Relaxed point defects in Al7BN8 (Cm)

Each is one defect in a periodic cell, named by the atoms that it adds and removes. Nearby atoms may have rearranged, and its site needn't be the most stable one. Unless it was free, the lattice is the bulk crystal's, which may come from another functional.

One interstitial Mg atom (Al42B6MgN48, charge -3, atomic moments summing to 0.4 μB), loosely relaxed in r2SCAN:
97
Lattice="9.7652 0 0.0056 4.8826 -9.1364 0.0028 -0.0178 0 -10.5572" pbc="T T T"
Al 4.872 -3.036 -10.552
Al 4.952 -6.097 -10.546
Al 9.866 -3.061 -10.514
N 7.994 -3.033 -10.501
N 3.128 -0.011 -10.546
Al 5.015 -0.03 -10.55
Al 9.708 -0.034 -10.53
Al 7.319 -7.658 -9.694
N 5.461 -7.641 -9.671
Al 2.494 -4.61 -9.711
N 5.508 -4.553 -9.673
Al 12.301 -7.703 -9.603
N 10.377 -7.629 -9.638
N 10.368 -4.619 -9.61
Al 7.375 -4.546 -9.65
N 5.494 -1.559 -9.6
Al 2.492 -1.496 -9.638
Al 7.412 -1.494 -9.555
N 10.383 -1.528 -9.624
N 7.801 -7.829 -7.86
Al 4.889 -7.679 -7.893
Al 9.645 -7.69 -7.947
N 12.822 -7.078 -7.853
Al 5.123 -4.559 -7.877
N 3.179 -4.479 -7.923
Al 9.781 -1.542 -7.867
Al 9.74 -4.591 -7.84
N 7.821 -4.52 -7.786
Al 4.972 -1.509 -7.823
N 3.048 -1.393 -7.799
N 7.901 -1.974 -7.699
Al 7.547 -0.227 -7.268
B 3.079 -5.759 -7.193
N 10.49 -9.08 -6.987
N 10.037 -6.169 -6.98
N 5.562 -6.138 -6.994
N 5.687 -3.055 -6.957
N 10.424 -3.083 -6.998
N 0.812 -0.045 -7.008
B 2.43 -0.032 -7.039
Al 7.431 -6.183 -6.949
B 7.332 -3.169 -6.942
Al 2.504 -3.001 -6.949
Mg 11.532 -7.343 -6.298
N 12.831 -5.869 -5.705
N 2.97 -0.003 -5.517
Al 4.986 -9.131 -5.274
N 12.858 -9.013 -5.346
N 7.878 -3.095 -5.347
Al 9.786 -3.059 -5.257
Al 9.729 -9.126 -5.196
Al 4.904 -6.09 -5.229
Al 9.693 -6.024 -5.175
Al 4.963 -3.054 -5.228
N 3.096 -3.048 -5.201
N 7.869 -6.123 -5.14
N 10.495 -7.552 -4.426
N 5.513 -1.512 -4.377
Al 7.385 -1.457 -4.41
N 10.363 -1.532 -4.355
Al 7.379 -7.687 -4.281
N 5.485 -7.634 -4.33
Al 2.548 -4.672 -4.266
N 5.472 -4.569 -4.319
Al 7.328 -4.592 -4.281
N 10.375 -4.547 -4.325
Al 2.507 -1.51 -4.328
Al 12.457 -7.443 -4.066
Al 9.818 -7.665 -2.625
Al 4.871 -4.57 -2.556
Al 4.905 -1.509 -2.603
N 7.93 -1.469 -2.572
Al 9.835 -1.514 -2.563
Al 4.926 -7.614 -2.541
N 7.922 -4.684 -2.467
Al 9.852 -4.585 -2.542
N 2.997 -1.688 -2.468
N 12.81 -7.971 -2.359
N 7.896 -7.387 -2.436
N 2.992 -4.287 -2.397
Al 12.311 -6.114 -1.852
Al 7.414 -9.124 -1.744
N 5.705 -6.071 -1.712
B 7.347 -6.063 -1.691
N 10.433 -6.135 -1.74
B 2.464 -3.013 -1.68
N 5.527 -3.032 -1.721
Al 7.373 -3.04 -1.686
N 10.554 -3.039 -1.697
B 7.365 -0.096 -1.699
N 0.678 -0.005 -1.699
N 5.696 -0.042 -1.737
N 7.849 -0.102 -0.216
N 7.893 -6.09 -0.083
N 2.99 -3.027 -0.083
Al 9.807 -6.13 -0.01
N 12.871 -6.13 -0.03

One interstitial Mg atom (Al42B6MgN48, charge -1, atomic moments summing to 0.4 μB), loosely relaxed in r2SCAN:
97
Lattice="9.7652 0 0.0056 4.8826 -9.1364 0.0028 -0.0178 0 -10.5572" pbc="T T T"
Al 5.02 -0.01 -10.55
N 8.017 -9.101 -10.522
N 12.91 -6.1 -10.529
Al 9.834 -3.046 -10.538
N 7.945 -3.059 -10.425
N 10.326 -4.592 -9.674
Al 12.195 -4.62 -9.682
Al 2.426 -1.457 -9.69
N 10.306 -1.48 -9.671
Al 7.546 -1.288 -9.699
N 5.511 -7.611 -9.645
N 10.397 -7.617 -9.645
Al 12.29 -7.643 -9.606
Al 7.432 -7.513 -9.564
Al 7.566 -4.896 -9.649
N 5.544 -4.528 -9.587
N 5.551 -1.56 -9.59
Mg 6.551 -3.056 -8.443
Al 4.94 -7.611 -7.869
Al 9.763 -7.601 -7.879
Al 4.725 -4.696 -7.864
Al 9.852 -4.602 -7.864
Al 4.716 -1.4 -7.861
N 2.88 -4.753 -7.844
Al 9.912 -1.518 -7.849
N 2.868 -1.385 -7.847
N 7.874 -7.919 -7.708
N 12.79 -7.401 -7.746
N 7.98 -4.239 -7.579
N 7.988 -1.733 -7.641
Al 7.424 -6.09 -7.187
Al 12.261 -9.123 -7.075
N 5.093 -3.044 -7.104
N 5.657 -9.131 -6.991
N 10.401 -9.131 -7.021
N 5.543 -6.085 -7.029
N 10.557 -6.116 -6.997
B 12.173 -6.1 -7.014
Al 2.575 -3.066 -6.991
N 10.453 -3.062 -6.98
B 2.405 -0.028 -7
B 8.008 -2.993 -6.764
N 12.755 -6.066 -5.397
N 2.981 -0.049 -5.391
Al 4.967 -9.129 -5.262
N 12.863 -9.132 -5.293
Al 4.898 -6.081 -5.311
N 7.987 -6.091 -5.344
Al 9.85 -6.103 -5.271
Al 4.898 -3.043 -5.289
N 8.002 -3.01 -5.287
Al 4.881 -0.007 -5.299
N 3.027 -3.048 -5.193
Al 9.925 -3.046 -5.208
Al 7.371 -7.595 -4.46
N 5.491 -7.583 -4.397
N 10.374 -7.643 -4.386
Al 12.25 -7.626 -4.424
N 5.503 -4.559 -4.403
Al 7.39 -4.609 -4.417
N 5.496 -1.525 -4.387
Al 7.381 -1.468 -4.363
Al 2.486 -4.568 -4.341
N 10.387 -4.589 -4.333
Al 2.483 -1.532 -4.328
N 10.384 -1.506 -4.324
N 12.803 -7.723 -2.602
Al 4.954 -7.615 -2.627
Al 9.835 -7.601 -2.615
N 7.922 -7.507 -2.64
N 7.914 -4.671 -2.584
Al 9.827 -4.595 -2.572
Al 4.959 -4.549 -2.617
Al 4.958 -1.538 -2.6
Al 9.832 -1.495 -2.563
N 3.042 -4.438 -2.507
N 3.041 -1.65 -2.497
N 7.917 -1.408 -2.533
B 7.355 -6.114 -1.856
B 12.237 -9.109 -1.809
N 5.685 -6.082 -1.798
N 5.695 -0.002 -1.775
N 5.566 -9.111 -1.74
Al 7.407 -9.095 -1.709
N 10.442 -6.106 -1.723
Al 12.283 -6.113 -1.704
Al 7.38 -3.061 -1.666
B 2.461 -3.042 -1.723
N 5.54 -3.047 -1.722
N 10.571 -3.044 -1.734
N 7.875 -6.159 -0.422
N 12.784 -9.054 -0.337
N 2.98 -3.038 -0.113
Al 4.902 -9.068 -0.029
Al 5.058 -6.073 -0.001
Al 9.745 -6.145 -0.005
Al 4.882 -3.048 -0.017

One interstitial Mg atom (Al42B6MgN48, charge +1, atomic moments summing to 0.5 μB), loosely relaxed in r2SCAN:
97
Lattice="9.7652 0 0.0056 4.8826 -9.1364 0.0028 -0.0178 0 -10.5572" pbc="T T T"
N 7.999 -9.102 -10.5
Al 9.874 -9.093 -10.531
Al 5.032 -6.064 -10.537
N 12.931 -6.072 -10.522
N 8.006 -3.003 -10.525
N 10.445 -7.556 -9.674
Al 12.298 -7.569 -9.663
Al 7.397 -7.534 -9.702
Al 2.505 -4.598 -9.654
Al 2.459 -1.514 -9.722
Al 7.284 -1.519 -9.703
N 10.337 -1.487 -9.679
N 5.508 -7.623 -9.632
N 10.386 -4.555 -9.618
N 5.52 -4.523 -9.62
Al 7.398 -4.498 -9.639
N 5.423 -1.522 -9.631
N 8.101 -7.277 -8.023
Al 9.54 -1.533 -8.035
Al 4.961 -7.625 -7.868
Al 9.932 -7.456 -7.916
Al 4.994 -4.609 -7.859
Al 9.871 -4.482 -7.857
N 2.945 -1.62 -7.87
N 12.792 -7.5 -7.78
N 3.086 -4.771 -7.806
N 7.955 -4.281 -7.766
N 7.742 -1.593 -7.82
Al 4.946 -1.532 -7.845
N 0.703 -0.175 -7.057
N 10.262 -9.068 -6.961
N 5.592 -6.121 -6.993
B 12.276 -6.08 -6.975
N 10.661 -5.983 -6.989
Al 7.437 -5.937 -6.991
N 5.677 -3.051 -6.988
B 7.314 -3.005 -6.993
N 10.521 -2.824 -7.014
B 1.605 -1.437 -7.032
Al 12.171 -9.089 -6.948
Mg 7.789 -8.846 -6.886
Al 2.652 -3.246 -6.91
N 12.807 -6.067 -5.39
N 7.9 -3.003 -5.414
Al 4.933 -6.076 -5.269
N 8.05 -6.067 -5.25
N 12.88 -9.111 -5.249
Al 9.932 -6.06 -5.242
N 3.19 -3.059 -5.195
Al 5.059 -3.036 -5.207
Al 9.784 -2.988 -5.238
Al 0.108 0.001 -5.222
Al 9.846 -9.098 -5.104
N 8.029 -9.079 -4.929
N 5.519 -7.581 -4.357
Al 7.424 -4.563 -4.357
N 10.419 -4.497 -4.375
N 10.468 -7.557 -4.312
Al 12.321 -7.6 -4.333
N 5.553 -4.589 -4.346
Al 2.538 -4.543 -4.321
Al 2.519 -1.544 -4.307
N 5.572 -1.51 -4.315
Al 7.424 -1.474 -4.331
N 10.385 -1.521 -4.316
Al 7.412 -7.513 -4.241
Al 4.986 -7.596 -2.568
Al 9.874 -7.554 -2.551
Al 4.995 -4.543 -2.569
Al 9.871 -4.546 -2.584
Al 4.971 -1.525 -2.553
N 12.841 -7.723 -2.496
N 7.963 -4.64 -2.533
N 3.079 -4.441 -2.508
N 3.056 -1.676 -2.462
Al 9.864 -1.486 -2.545
N 7.953 -1.365 -2.496
N 7.957 -7.402 -2.439
N 5.585 -9.105 -1.72
Al 7.424 -9.109 -1.702
N 10.601 -9.112 -1.727
B 12.246 -9.114 -1.714
N 5.739 -6.064 -1.73
Al 12.304 -6.074 -1.687
B 7.389 -6.047 -1.699
N 10.468 -6.041 -1.703
B 2.492 -3.033 -1.71
N 5.571 -3.032 -1.695
Al 7.407 -3.02 -1.705
N 10.614 -3.029 -1.737
N 7.894 -6.009 -0.161
N 12.767 -9.123 -0.12
N 2.99 -3.06 -0.129
Al 4.899 -9.102 -0.027
Al 9.79 -6.057 0.001
Al 4.882 -3.043 0.003
Al 9.896 -3.04 -0.014

One interstitial P atom (Al42B6N48P, charge -3), loosely relaxed in r2SCAN:
97
Lattice="9.7652 0 0.0056 4.8826 -9.1364 0.0028 -0.0178 0 -10.5572" pbc="T T T"
N 7.942 -3.067 -10.551
N 3.061 -0.013 -10.554
Al 7.307 -7.654 -9.695
N 10.339 -7.675 -9.737
N 5.456 -7.644 -9.68
Al 12.232 -7.629 -9.74
Al 2.466 -4.588 -9.746
N 5.456 -4.571 -9.68
Al 7.308 -4.563 -9.694
N 10.338 -4.54 -9.737
N 5.432 -1.603 -9.645
Al 7.312 -1.593 -9.635
Al 2.43 -1.487 -9.637
N 10.315 -1.476 -9.642
Al 9.646 -7.879 -8.026
Al 9.646 -4.336 -8.025
Al 4.989 -7.603 -7.878
N 12.867 -7.553 -7.939
N 3.099 -4.665 -7.945
Al 4.988 -4.612 -7.878
Al 4.906 -1.587 -7.871
Al 9.788 -1.492 -7.867
N 7.796 -7.824 -7.843
N 7.796 -4.393 -7.843
N 7.878 -1.654 -7.804
N 2.997 -1.428 -7.806
B 12.434 -6.11 -7.173
P 10.49 -6.107 -7.111
Al 12.244 -9.103 -7.005
N 5.556 -6.107 -6.975
Al 7.4 -6.108 -6.974
Al 2.48 -3.116 -7.011
N 5.673 -3.06 -7.021
B 7.286 -3.039 -7.007
N 10.396 -2.996 -7.031
N 5.513 -0.081 -7.035
N 0.79 -0.017 -7.024
B 2.403 -0.041 -7.009
N 12.764 -6.11 -5.721
N 7.867 -3.051 -5.427
N 2.984 -0.03 -5.431
Al 9.769 -9.13 -5.29
N 12.866 -9.115 -5.267
N 3.101 -3.102 -5.271
Al 4.978 -3.063 -5.272
Al 9.769 -3.085 -5.289
Al 0.095 -0.016 -5.275
Al 4.793 -6.108 -5.159
N 7.951 -6.108 -5.211
Al 9.786 -6.108 -5.037
N 5.538 -7.674 -4.39
Al 7.355 -7.629 -4.351
Al 7.355 -4.588 -4.351
N 5.537 -4.541 -4.389
Al 2.466 -1.59 -4.387
N 10.348 -1.568 -4.385
N 5.465 -1.51 -4.387
Al 7.349 -1.49 -4.384
N 10.398 -7.67 -4.313
Al 12.345 -7.53 -4.306
Al 2.58 -4.687 -4.31
N 10.398 -4.544 -4.313
N 3.622 -6.108 -3.463
Al 4.756 -7.536 -2.667
Al 4.756 -4.681 -2.667
N 2.983 -1.558 -2.552
Al 4.885 -1.608 -2.613
Al 9.768 -1.47 -2.611
Al 9.889 -7.667 -2.542
N 7.95 -7.492 -2.518
N 7.948 -4.728 -2.517
Al 9.889 -4.548 -2.542
N 7.867 -1.523 -2.549
N 12.646 -8.057 -2.399
N 2.879 -4.161 -2.403
Al 12.315 -6.108 -1.877
N 5.475 -9.086 -1.762
B 7.328 -6.108 -1.76
N 5.474 -3.128 -1.762
Al 7.315 -9.092 -1.736
N 5.752 -6.108 -1.746
N 10.441 -6.108 -1.735
Al 7.314 -3.126 -1.736
B 2.382 -2.949 -1.724
N 10.504 -2.945 -1.733
N 5.624 -0.132 -1.735
B 7.265 -0.132 -1.721
N 7.883 -6.109 -0.093
N 12.879 -6.109 -0.064
N 2.941 -2.981 -0.095
N 7.824 -0.1 -0.092
Al 14.592 -9.132 -0.044
Al 4.991 -6.108 -0.041
Al 9.774 -6.108 -0.024
Al 4.826 -3.084 -0.05
Al 9.832 -2.993 -0.029
Al 4.951 -0.086 -0.032

One interstitial P atom (Al42B6N48P, charge -1), loosely relaxed in r2SCAN:
97
Lattice="9.7652 0 0.0056 4.8826 -9.1364 0.0028 -0.0178 0 -10.5572" pbc="T T T"
N 8.036 -9.131 -10.531
Al 9.902 -9.12 -10.523
Al 5.01 -6.121 -10.525
Al 9.762 -6.082 -10.532
N 12.912 -6.111 -10.526
Al 9.923 -3.05 -10.544
Al 9.747 -0.029 -10.522
Al 7.379 -4.556 -9.792
Al 7.392 -1.551 -9.758
Al 2.55 -4.596 -9.653
N 10.467 -4.589 -9.678
Al 2.554 -1.508 -9.654
N 10.476 -1.519 -9.679
N 5.495 -7.655 -9.615
Al 7.383 -7.648 -9.635
N 10.387 -7.584 -9.613
Al 12.278 -7.608 -9.62
N 5.493 -4.554 -9.638
N 5.496 -1.547 -9.635
N 8.148 -0.917 -8.176
N 8.116 -5.048 -8.127
P 7.973 -3.083 -8.062
Al 9.92 -4.552 -7.902
Al 9.885 -1.538 -7.91
N 7.929 -7.866 -7.78
Al 4.936 -7.643 -7.843
Al 9.834 -7.597 -7.844
N 12.802 -7.323 -7.76
N 3.071 -4.64 -7.787
Al 4.974 -4.59 -7.84
Al 4.983 -1.497 -7.84
N 3.078 -1.43 -7.786
N 10.44 -9.118 -6.971
Al 12.272 -8.95 -7
Al 7.384 -6.253 -7.004
N 5.552 -6.108 -6.98
N 10.629 -6.072 -6.996
B 12.242 -6.047 -6.996
N 0.879 -0.019 -7.004
B 2.477 -0.034 -7.005
Al 2.551 -3.035 -6.931
N 10.505 -3.043 -6.908
N 5.589 -3.043 -6.795
B 7.049 -3.037 -6.5
N 12.754 -6.06 -5.364
N 2.993 -0.022 -5.37
Al 9.758 -9.13 -5.262
N 12.892 -9.115 -5.267
Al 4.873 -6.098 -5.267
N 8.007 -6.107 -5.272
Al 9.892 -6.078 -5.266
Al 0.131 -0.008 -5.278
N 3.087 -3.042 -5.166
N 7.789 -3.044 -5.199
Al 9.767 -3.042 -5.245
Al 4.902 -3.045 -5.08
N 5.498 -7.6 -4.358
Al 7.377 -7.609 -4.368
N 10.381 -7.625 -4.359
Al 12.261 -7.613 -4.366
Al 7.345 -4.676 -4.308
N 5.477 -4.62 -4.311
Al 2.462 -4.546 -4.326
N 10.351 -4.549 -4.331
Al 2.462 -1.539 -4.328
N 5.477 -1.471 -4.31
N 10.352 -1.535 -4.331
Al 7.346 -1.413 -4.31
Al 4.953 -7.634 -2.576
Al 9.836 -7.598 -2.579
Al 9.834 -4.588 -2.552
Al 9.837 -1.508 -2.551
N 12.805 -7.72 -2.545
N 7.922 -7.514 -2.545
N 7.92 -4.745 -2.538
Al 4.943 -4.584 -2.54
N 3.039 -4.453 -2.5
N 3.038 -1.644 -2.502
Al 4.941 -1.51 -2.539
N 7.924 -1.358 -2.543
Al 7.388 -3.047 -1.82
N 10.623 -3.049 -1.75
N 5.546 -9.132 -1.7
N 10.586 -9.117 -1.732
B 12.239 -9.101 -1.728
N 5.707 -6.111 -1.729
B 7.358 -6.134 -1.728
N 10.432 -6.1 -1.704
Al 12.27 -6.101 -1.682
B 2.471 -3.049 -1.715
N 5.551 -3.047 -1.733
Al 2.501 0 -1.686
N 12.745 -9.11 -0.227
N 7.872 -6.135 -0.212
N 8.091 -3.052 -0.188
N 3.042 -3.055 -0.141
Al 4.918 -3.046 -0.001

One interstitial P atom (Al42B6N48P, charge +1), loosely relaxed in r2SCAN:
97
Lattice="9.7652 0 0.0056 4.8826 -9.1364 0.0028 -0.0178 0 -10.5572" pbc="T T T"
Al 9.888 -9.107 -10.544
Al 5.007 -6.117 -10.544
Al 7.368 -4.558 -9.814
Al 7.365 -1.531 -9.815
Al 7.385 -7.653 -9.664
Al 12.268 -7.575 -9.662
Al 2.545 -4.593 -9.708
N 10.46 -4.592 -9.714
Al 2.549 -1.5 -9.71
N 10.465 -1.498 -9.716
N 5.505 -7.65 -9.637
N 10.389 -7.575 -9.635
N 5.478 -4.556 -9.634
N 5.475 -1.531 -9.637
N 8.18 -4.701 -8.064
N 8.188 -1.379 -8.071
P 7.572 -3.037 -7.981
Al 4.974 -7.578 -7.868
Al 9.857 -7.648 -7.868
Al 4.889 -4.585 -7.852
Al 10.047 -4.629 -7.928
Al 4.892 -1.507 -7.853
Al 10.054 -1.457 -7.929
N 7.944 -7.773 -7.807
N 12.826 -7.455 -7.803
N 2.995 -4.677 -7.818
N 2.998 -1.417 -7.817
N 5.746 -9.085 -7.006
B 7.344 -9.098 -6.984
Al 12.302 -9.092 -7.022
N 5.573 -6.052 -7.006
Al 7.418 -6.133 -7.024
N 10.624 -6.138 -7.007
B 12.227 -6.127 -6.984
Al 2.479 -3.047 -6.962
N 10.372 -3.043 -7.012
N 5.574 -0.038 -7.008
N 5.435 -3.049 -6.743
B 6.88 -3.04 -6.349
N 12.745 -6.088 -5.413
N 2.981 -0.004 -5.418
Al 4.985 -9.129 -5.274
Al 4.873 -6.086 -5.283
N 7.988 -6.073 -5.281
Al 9.867 -6.097 -5.272
Al 9.713 -3.044 -5.275
Al 4.874 -0.006 -5.284
N 7.988 -0.018 -5.282
N 2.987 -3.046 -5.201
N 7.733 -3.046 -5.155
Al 4.795 -3.047 -5.029
N 5.489 -7.588 -4.381
Al 7.369 -7.591 -4.393
N 10.371 -7.638 -4.381
Al 12.251 -7.636 -4.39
N 10.32 -4.553 -4.374
Al 2.426 -1.527 -4.354
N 10.32 -1.536 -4.373
Al 7.311 -4.675 -4.268
N 5.44 -4.616 -4.304
Al 12.191 -4.565 -4.348
N 5.439 -1.477 -4.305
Al 7.311 -1.416 -4.268
N 12.8 -7.733 -2.559
Al 4.95 -7.621 -2.599
Al 9.834 -7.604 -2.599
N 7.919 -7.495 -2.561
Al 9.826 -4.589 -2.584
Al 9.828 -1.499 -2.584
N 7.914 -4.733 -2.506
Al 4.928 -4.582 -2.531
N 3.023 -4.448 -2.531
N 3.022 -1.645 -2.531
Al 4.928 -1.508 -2.531
N 7.916 -1.359 -2.507
B 2.459 -3.047 -1.763
Al 7.392 -3.046 -1.773
N 10.608 -3.044 -1.792
N 5.548 -9.125 -1.741
Al 7.383 -9.125 -1.72
N 10.593 -9.116 -1.733
B 12.234 -9.104 -1.73
N 5.711 -6.107 -1.734
B 7.352 -6.122 -1.733
N 10.431 -6.099 -1.74
Al 12.266 -6.102 -1.717
N 5.552 -3.045 -1.723
N 12.76 -9.102 -0.184
N 7.878 -6.125 -0.184
N 3.028 -3.047 -0.165
N 8.104 -3.044 -0.099
N 8.047 -9.122 -0.005
Al 9.786 -6.089 -0.021
N 12.931 -6.104 -0.002
Al 4.904 -3.045 -0.006
Al 9.974 -3.045 -0.035
Al 0.021 -0.002 -0.025

One interstitial P atom (Al42B6N48P, charge +3), loosely relaxed in r2SCAN:
97
Lattice="9.7652 0 0.0056 4.8826 -9.1364 0.0028 -0.0178 0 -10.5572" pbc="T T T"
Al 4.868 -9.123 -10.55
Al 9.75 -6.104 -10.549
Al 9.847 -3.044 -10.422
Al 2.605 -4.564 -9.872
Al 2.606 -1.534 -9.879
N 10.499 -4.658 -9.676
N 5.438 -4.541 -9.656
Al 7.289 -4.545 -9.736
N 5.441 -1.548 -9.658
Al 7.289 -1.545 -9.737
N 10.5 -1.431 -9.673
N 5.488 -7.639 -9.599
Al 7.364 -7.638 -9.635
N 10.37 -7.587 -9.595
Al 12.248 -7.589 -9.632
P 8.91 -3.043 -8.132
N 2.957 -4.541 -7.986
N 2.964 -1.581 -8.002
Al 10.844 -4.787 -7.897
Al 4.859 -4.57 -7.902
Al 4.859 -1.526 -7.904
Al 1.094 -1.305 -7.901
Al 9.817 -7.681 -7.844
Al 4.934 -7.548 -7.849
N 7.793 -4.279 -7.752
N 7.791 -1.813 -7.751
N 7.912 -7.643 -7.717
N 12.795 -7.586 -7.717
N 5.517 -6.024 -7.009
Al 7.368 -5.971 -6.955
Al 2.683 -3.052 -6.984
N 5.524 -3.046 -6.967
N 10.331 -3.046 -7.035
N 5.515 -0.07 -7.009
Al 7.367 -0.119 -6.955
N 5.789 -8.945 -6.895
N 10.666 -6.28 -6.893
B 7.059 -3.046 -6.827
B 7.273 -8.635 -6.712
B 12.161 -6.573 -6.723
N 7.863 -9.039 -5.376
N 12.746 -6.183 -5.375
N 7.759 -3.046 -5.361
Al 9.766 -9.128 -5.264
Al 4.883 -6.099 -5.267
Al 4.953 -9.121 -5.194
N 7.978 -6.055 -5.242
Al 9.836 -6.105 -5.191
N 3.068 -3.044 -5.244
Al 4.941 -3.045 -5.181
Al 9.684 -3.044 -5.231
N 7.978 -0.035 -5.242
Al 2.451 -4.564 -4.362
N 10.343 -4.54 -4.367
Al 2.45 -1.525 -4.362
N 10.344 -1.548 -4.366
Al 12.234 -7.705 -4.291
N 5.482 -7.58 -4.333
N 10.364 -7.645 -4.33
Al 7.352 -7.518 -4.29
N 5.445 -4.603 -4.35
Al 7.319 -4.6 -4.314
N 5.445 -1.487 -4.349
Al 7.319 -1.49 -4.314
Al 4.94 -7.62 -2.558
Al 9.825 -7.607 -2.555
Al 4.918 -4.571 -2.576
N 3.004 -4.471 -2.556
N 3.003 -1.621 -2.556
Al 4.917 -1.518 -2.575
N 12.796 -7.773 -2.499
N 7.915 -7.455 -2.499
N 7.913 -4.705 -2.513
Al 9.832 -4.574 -2.548
Al 9.833 -1.515 -2.547
N 7.915 -1.387 -2.513
B 2.434 -3.049 -1.774
N 5.538 -3.045 -1.774
Al 7.368 -3.046 -1.758
N 5.535 -9.125 -1.708
Al 7.37 -9.103 -1.718
N 5.711 -6.087 -1.737
B 7.331 -6.083 -1.733
N 10.418 -6.1 -1.707
Al 12.252 -6.125 -1.717
N 10.563 -3.044 -1.691
N 5.711 -0.002 -1.736
B 7.331 -0.009 -1.733
N 3.043 -3.05 -0.292
N 7.867 -6.086 -0.086
Al 4.918 -3.045 -0.068
N 7.868 -0.005 -0.087
N 8.059 -9.082 -0.007
Al 9.916 -9.107 0.006
Al 5.034 -6.12 0.003
N 12.942 -6.147 -0.006
N 7.957 -3.045 -0.029

One interstitial P atom (Al42B6N48P, charge +5), loosely relaxed in r2SCAN:
97
Lattice="9.7652 0 0.0056 4.8826 -9.1364 0.0028 -0.0178 0 -10.5572" pbc="T T T"
N 12.925 -9.104 -10.509
N 8.07 -3.057 -10.539
Al 9.961 -3.112 -10.526
N 12.621 -6.331 -10.341
N 7.695 -6.062 -10.288
P 13.254 -7.724 -9.754
N 5.17 -7.644 -9.733
Al 2.691 -4.506 -9.698
N 5.558 -1.528 -9.653
N 10.49 -4.727 -9.571
N 5.429 -4.555 -9.648
Al 7.433 -1.551 -9.618
N 10.457 -1.588 -9.612
Al 2.555 -1.501 -9.638
Al 7.92 -7.706 -9.518
N 9.987 -7.529 -9.488
Al 7.352 -4.4 -9.495
Al 11.395 -6.488 -8.805
N 12.847 -7.739 -8.163
Al 9.841 -1.569 -7.852
Al 4.988 -1.547 -7.867
Al 5.087 -7.667 -7.813
N 3.002 -4.721 -7.756
Al 4.962 -4.586 -7.842
Al 9.776 -4.481 -7.83
N 7.933 -1.719 -7.796
N 3.076 -1.401 -7.806
N 7.804 -7.8 -7.677
N 7.909 -4.417 -7.727
Al 9.651 -7.76 -7.63
Al 7.387 -0.087 -7.053
N 5.503 -6.111 -7.012
Al 7.335 -6.069 -6.975
N 10.646 -6.081 -7.048
N 5.701 -3.066 -7.015
N 10.442 -3.053 -6.973
B 7.349 -3.043 -6.969
N 0.823 -0.064 -7.014
N 5.559 -0.052 -6.958
Al 2.499 -2.968 -6.948
B 2.433 -0.058 -6.946
B 12.142 -5.659 -6.701
N 12.721 -6.015 -5.399
N 7.867 -3.032 -5.408
N 2.977 -0.045 -5.4
N 12.889 -9.105 -5.327
Al 4.881 -6.075 -5.28
N 8.002 -6.09 -5.282
Al 5.002 -3.044 -5.259
Al 9.76 -3.044 -5.265
Al 0.105 -0.028 -5.271
Al 9.849 -6.084 -5.209
N 3.13 -3.055 -5.237
Al 4.879 -0.052 -5.242
Al 7.343 -7.62 -4.465
N 5.463 -7.597 -4.409
N 10.371 -7.637 -4.392
Al 12.234 -7.635 -4.438
N 5.478 -4.592 -4.371
Al 7.35 -4.568 -4.441
N 10.387 -4.552 -4.36
Al 2.484 -1.569 -4.355
N 10.372 -1.557 -4.363
Al 7.377 -1.484 -4.427
Al 2.491 -4.488 -4.278
N 5.51 -1.516 -4.35
N 12.771 -7.768 -2.562
Al 4.936 -7.673 -2.638
Al 9.823 -7.593 -2.625
N 7.907 -7.461 -2.616
N 7.91 -4.742 -2.594
Al 4.939 -4.555 -2.593
Al 9.841 -4.592 -2.6
Al 4.961 -1.571 -2.593
Al 9.849 -1.534 -2.607
N 7.911 -1.361 -2.558
N 3.049 -1.684 -2.523
N 3.03 -4.512 -2.438
B 7.263 -6.105 -2.259
B 7.271 -0.008 -2.07
N 5.772 -6.122 -1.894
N 10.624 -9.123 -1.782
N 0.701 -0.019 -1.783
Al 2.529 -0.008 -1.755
Al 12.19 -6.173 -1.657
N 10.347 -6.109 -1.68
N 5.573 -3.067 -1.728
Al 7.397 -3.057 -1.716
N 10.591 -3.069 -1.734
B 2.472 -3.045 -1.728
N 3.042 -3.029 -0.152
Al 5.852 -6.105 -0.052
Al 0.195 -0.192 -0.082
Al 9.993 -9.131 0.005
Al 9.559 -6.018 -0.044
Al 4.941 -3.019 -0.027
N 3.177 -0.023 -0.027
